Relaxed surfaces of La3Al2I4 (P21/m)

Miller indices refer to the conventional cell with roughly a = 7.7 Å, b = 4.4 Å, c = 20.1 Å, beta = 90.0°. A slab's termination, or an adsorbate's site, needn't be the most stable one. Unless it was free, the lattice is the bulk crystal's, which may come from another functional.

A (001) slab (4 Al, 8 I and 6 La atoms, net moment 2.3 μB), relaxed in r2SCAN with the first 6 atoms held:
18
Lattice="4.4137 0 0 0 7.6829 0 0 0 32.2921" pbc="T T F"
Al 1.103 3.2 12.286
Al 3.31 7.041 12.293
La 3.31 1.918 14.323
La 1.103 5.759 14.329
I 1.103 0.639 16.421
I 3.31 4.467 16.43
I 1.103 3.207 7.824
I 3.31 7.049 7.827
La 3.31 1.924 9.91
La 1.103 5.764 9.91
Al 1.103 0.642 11.945
Al 3.31 4.485 11.951
I 3.31 7.032 19.925
I 1.103 3.277 20.414
La 3.31 1.65 22.24
La 1.103 6.14 22.173
I 3.31 4.51 23.998
I 1.103 0.756 24.506
